Relaxed structures: P4/mmm MnPt(001) on Pa-3 PtP2(100)

2 cells of MnPt(001) on 1 of PtP2(100), with [100] along [010]; the film is strained by +1.1% and +1.1% in the plane and −1.2% along its normal. The learned potential PET-MAD placed the film on the substrate, for up to three pairs of terminations. DFT then relaxed up to 6 Å on each side of the interface, with the rest of the substrate held and the rest of the film rigid, and the same atoms of each slab alone.

The interface (16 Mn, 32 P and 32 Pt atoms), relaxed in r2SCAN+rVV10:
80
Lattice="5.7128 0 0 0 5.7128 0 0 0 50.4" pbc="T T F"
P 5.02 0.727 7.511
P 3.548 3.588 7.516
Pt 2.9 0.003 8.194
Pt 5.668 2.86 8.191
P 2.221 2.241 8.614
P 0.633 5.098 8.616
P 5.078 2.217 10.337
P 3.492 5.073 10.34
Pt 2.852 2.851 10.949
Pt 0.004 5.709 10.95
P 2.219 0.636 11.557
P 0.638 3.492 11.556
P 5.085 0.628 13.162
P 3.484 3.484 13.162
Pt 2.856 0 13.789
Pt 0 2.856 13.789
P 2.228 2.228 14.417
P 0.628 5.085 14.417
P 5.085 2.228 16.018
P 3.484 5.085 16.018
Pt 0 0 16.646
Pt 2.856 2.856 16.646
P 2.228 0.628 17.274
P 0.628 3.484 17.274
P 5.085 0.628 18.874
P 3.484 3.484 18.874
Pt 2.856 0 19.502
Pt 0 2.856 19.502
P 2.228 2.228 20.13
P 0.628 5.085 20.13
P 5.085 2.228 21.731
P 3.484 5.085 21.731
Pt 0 0 22.359
Pt 2.856 2.856 22.359
P 2.228 0.628 22.987
P 0.628 3.484 22.987
P 5.084 0.634 24.59
P 3.481 3.49 24.589
Pt 2.862 0 25.209
Pt 5.702 2.858 25.209
P 2.217 2.227 25.825
P 0.634 5.085 25.825
P 5.064 2.213 27.498
P 3.505 5.073 27.498
Pt 0.015 0.008 28.076
Pt 2.843 2.865 28.075
P 2.224 0.692 28.639
P 0.633 3.547 28.639
Mn 4.235 0.031 30.447
Mn 4.337 2.887 30.446
Mn 1.523 2.827 30.634
Mn 1.336 5.684 30.634
Pt 2.875 1.426 32.337
Pt 5.694 1.441 32.312
Pt 2.878 4.297 32.311
Pt 5.697 4.282 32.336
Mn 1.428 0.009 34.135
Mn 1.431 2.866 34.135
Mn 4.292 0.004 34.155
Mn 4.279 2.861 34.155
Pt 0.001 1.434 35.93
Pt 2.858 1.434 35.93
Pt 0.001 4.291 35.93
Pt 2.858 4.291 35.93
Mn 1.429 0.006 37.733
Mn 4.286 0.006 37.733
Mn 1.429 2.862 37.733
Mn 4.286 2.862 37.733
Pt 0.001 1.434 39.535
Pt 2.858 1.434 39.535
Pt 0.001 4.291 39.535
Pt 2.858 4.291 39.535
Mn 1.429 0.006 41.338
Mn 4.286 0.006 41.338
Mn 1.429 2.862 41.338
Mn 4.286 2.862 41.338
Pt 0.001 1.434 43.14
Pt 2.858 1.434 43.14
Pt 0.001 4.291 43.14
Pt 2.858 4.291 43.14

The strained slab of P4/mmm MnPt(001) alone (16 Mn and 16 Pt atoms), relaxed in r2SCAN+rVV10:
32
Lattice="5.7128 0 0 0 5.7128 0 0 0 25.92" pbc="T T F"
Mn 1.438 1.81 6.696
Mn 4.294 1.81 6.696
Mn 1.438 4.666 6.696
Mn 4.294 4.666 6.696
Pt 0.009 0.381 8.43
Pt 2.866 0.381 8.43
Pt 0.009 3.238 8.43
Pt 2.866 3.238 8.43
Mn 1.438 1.81 10.268
Mn 4.294 1.81 10.268
Mn 1.438 4.666 10.268
Mn 4.294 4.666 10.268
Pt 0.009 0.381 12.059
Pt 2.866 0.381 12.059
Pt 0.009 3.238 12.059
Pt 2.866 3.238 12.059
Mn 1.438 1.81 13.861
Mn 4.294 1.81 13.861
Mn 1.438 4.666 13.861
Mn 4.294 4.666 13.861
Pt 0.009 0.381 15.664
Pt 2.866 0.381 15.664
Pt 0.009 3.238 15.664
Pt 2.866 3.238 15.664
Mn 1.438 1.81 17.466
Mn 4.294 1.81 17.466
Mn 1.438 4.666 17.466
Mn 4.294 4.666 17.466
Pt 0.009 0.381 19.269
Pt 2.866 0.381 19.269
Pt 0.009 3.238 19.269
Pt 2.866 3.238 19.269
